Relaxed structures from a DFT study of Ni on Si's site in Si (Fd-3m)

They can include metastable forms, forms that only their symmetry keeps from distorting, and reference structures, such as a clean host or a free molecule. Many lattices were held, and may come from another functional. Learned potentials proposed many of the starting structures, and made any amorphous part.

A supercell with the defect (1 Ni and 215 Si atoms, charge +1, net moment 1 μB), relaxed in HSE06:
216
Lattice="16.3327 0 0 0 0 16.3327 0 -16.3327 0" pbc="T T T"
Si 0.678 -15.654 0.679
Si 6.12 -15.652 0.671
Si 11.571 -15.655 0.678
Si 3.403 -12.93 0.674
Si 8.848 -12.932 0.68
Si 14.292 -12.934 0.677
Si 0.681 -10.213 0.671
Si 6.125 -10.208 0.679
Si 11.569 -10.211 0.682
Si 3.4 -7.485 0.68
Si 8.845 -7.488 0.682
Si 14.288 -7.489 0.684
Si 0.677 -4.762 0.678
Si 6.121 -4.763 0.682
Si 11.565 -4.768 0.687
Si 3.399 -2.041 0.677
Si 8.844 -2.044 0.684
Si 14.289 -2.043 0.681
Si 4.766 -14.29 2.035
Si 10.212 -14.293 2.041
Si 15.654 -14.29 2.039
Si 2.043 -11.567 2.035
Si 7.488 -11.569 2.04
Si 12.933 -11.572 2.042
Si 4.764 -8.845 2.04
Si 10.208 -8.848 2.043
Si 15.652 -8.849 2.044
Si 2.04 -6.121 2.041
Si 7.485 -6.124 2.043
Si 12.929 -6.127 2.045
Si 4.761 -3.4 2.042
Si 10.205 -3.403 2.045
Si 15.652 -3.402 2.041
Si 2.042 -0.679 2.039
Si 7.484 -0.68 2.043
Si 12.931 -0.681 2.041
Si 8.857 -15.652 3.408
Si 14.293 -15.652 3.399
Si 3.406 -15.65 3.396
Si 0.683 -12.926 3.396
Si 6.128 -12.929 3.399
Si 11.572 -12.932 3.404
Si 3.403 -10.205 3.399
Si 8.848 -10.208 3.403
Si 14.291 -10.211 3.405
Si 0.681 -7.476 3.407
Si 6.125 -7.485 3.403
Si 11.569 -7.488 3.406
Si 3.401 -4.761 3.404
Si 8.845 -4.763 3.406
Si 14.292 -4.762 3.403
Si 0.681 -2.039 3.399
Si 6.122 -2.041 3.405
Si 11.571 -2.041 3.403
Si 2.052 -14.281 4.751
Si 7.492 -14.29 4.762
Si 12.938 -14.294 4.767
Si 4.769 -11.564 4.759
Si 10.212 -11.57 4.764
Si 15.661 -11.57 4.765
Si 2.043 -8.84 4.761
Si 7.488 -8.845 4.764
Si 12.933 -8.848 4.766
Si 4.763 -6.12 4.764
Si 10.208 -6.125 4.766
Si 15.648 -6.109 4.778
Si 2.038 -3.394 4.767
Si 7.485 -3.4 4.766
Si 12.928 -3.404 4.762
Si 4.762 -0.672 4.765
Si 10.224 -0.685 4.779
Si 15.657 -0.676 4.76
Si 0.691 -15.641 6.106
Si 6.131 -15.65 6.121
Si 11.595 -15.649 6.148
Si 3.408 -12.924 6.119
Si 8.853 -12.93 6.125
Si 14.292 -12.929 6.124
Si 0.683 -10.201 6.121
Si 6.128 -10.205 6.124
Si 11.572 -10.209 6.127
Si 3.403 -7.479 6.125
Si 8.848 -7.485 6.127
Si 14.292 -7.483 6.128
Si 6.123 -4.761 6.127
Si 11.571 -4.762 6.128
Si 0.684 -4.738 6.147
Si 3.403 -2.041 6.125
Si 8.85 -2.041 6.128
Si 14.294 -2.038 6.118
Si 4.777 -14.281 7.476
Si 10.215 -14.297 7.491
Si 15.681 -14.287 7.483
Si 2.052 -11.555 7.475
Si 7.492 -11.567 7.485
Si 12.938 -11.572 7.489
Si 4.766 -8.84 7.485
Si 10.212 -8.846 7.487
Si 15.654 -8.844 7.485
Si 2.036 -6.118 7.491
Si 7.487 -6.12 7.487
Si 12.93 -6.123 7.488
Si 4.76 -3.394 7.489
Si 10.211 -3.402 7.488
Si 15.633 -3.363 7.524
Si 2.043 -0.653 7.484
Si 7.488 -0.679 7.485
Si 12.972 -0.699 7.525
Si 8.849 -15.654 8.849
Si 3.421 -15.641 8.836
Si 11.595 -12.953 8.843
Si 0.692 -12.91 8.836
Si 6.131 -12.927 8.845
Si 3.406 -10.201 8.845
Si 8.856 -10.213 8.846
Si 14.293 -10.204 8.847
Si 0.678 -7.484 8.849
Si 6.12 -7.476 8.846
Si 11.57 -7.484 8.85
Si 8.849 -4.762 8.85
Si 3.38 -4.738 8.843
Si 6.128 -2.039 8.847
Si 14.405 -15.684 8.881
Si 14.287 -4.761 8.859
Si 11.573 -2.045 8.859
Si 0.646 -1.931 8.881
Si 2.044 -14.288 10.179
Si 7.488 -14.29 10.206
Si 12.971 -14.329 10.227
Si 4.763 -11.57 10.2
Si 10.224 -11.583 10.212
Si 15.657 -11.565 10.204
Si 2.043 -8.844 10.206
Si 7.484 -8.849 10.208
Si 12.931 -8.846 10.208
Si 4.749 -6.109 10.212
Si 10.204 -6.129 10.208
Si 15.65 -6.126 10.21
Si 2.003 -3.363 10.227
Si 7.486 -3.402 10.208
Si 12.921 -3.412 10.218
Si 4.768 -0.676 10.204
Si 10.207 -0.683 10.21
Ni 15.603 -0.729 10.256
Si 0.645 -15.685 11.455
Si 6.128 -15.652 11.567
Si 11.573 -15.664 11.573
Si 3.403 -12.93 11.568
Si 8.85 -12.934 11.568
Si 14.294 -12.922 11.566
Si 0.681 -10.204 11.567
Si 6.122 -10.211 11.569
Si 11.571 -10.208 11.568
Si 3.399 -7.483 11.568
Si 8.843 -7.489 11.572
Si 14.289 -7.487 11.571
Si 0.669 -4.761 11.573
Si 6.124 -4.762 11.569
Si 11.559 -4.774 11.582
Si 3.409 -2.038 11.566
Si 8.846 -2.043 11.571
Si 14.289 -2.046 11.571
Si 4.76 -14.294 12.922
Si 10.211 -14.293 12.93
Si 15.633 -14.328 12.89
Si 2.038 -11.572 12.922
Si 7.485 -11.572 12.927
Si 12.928 -11.567 12.932
Si 10.205 -8.85 12.931
Si 4.761 -8.848 12.927
Si 15.652 -8.846 12.929
Si 2.04 -6.123 12.93
Si 7.482 -6.127 12.931
Si 12.926 -6.131 12.934
Si 4.765 -3.404 12.932
Si 10.202 -3.407 12.934
Si 15.642 -3.413 12.94
Si 2.002 -0.699 12.888
Si 7.486 -0.681 12.929
Si 12.922 -0.691 12.939
Si 8.849 -15.655 14.29
Si 14.288 -15.664 14.287
Si 3.379 -15.648 14.265
Si 0.685 -12.953 14.265
Si 6.123 -12.932 14.288
Si 11.571 -12.933 14.289
Si 3.401 -10.209 14.288
Si 8.845 -10.211 14.291
Si 14.292 -10.208 14.289
Si 0.677 -7.484 14.29
Si 6.121 -7.487 14.291
Si 11.565 -7.492 14.295
Si 3.4 -4.762 14.289
Si 8.841 -4.768 14.295
Si 14.278 -4.774 14.301
Si 11.56 -2.055 14.3
Si 0.669 -2.045 14.287
Si 6.124 -2.041 14.289
Si 2.036 -14.297 15.645
Si 7.487 -14.293 15.648
Si 12.93 -14.293 15.65
Si 4.763 -11.57 15.648
Si 15.648 -11.584 15.636
Si 2.04 -8.846 15.648
Si 2.04 -3.402 15.65
Si 4.749 -0.685 15.636
Si 10.208 -11.571 15.652
Si 12.929 -8.85 15.655
Si 7.485 -8.848 15.652
Si 4.762 -6.125 15.652
Si 10.206 -6.127 15.655
Si 15.652 -6.129 15.656
Si 7.482 -3.403 15.655
Si 12.926 -3.407 15.659
Si 10.204 -0.681 15.656
Si 15.65 -0.683 15.653
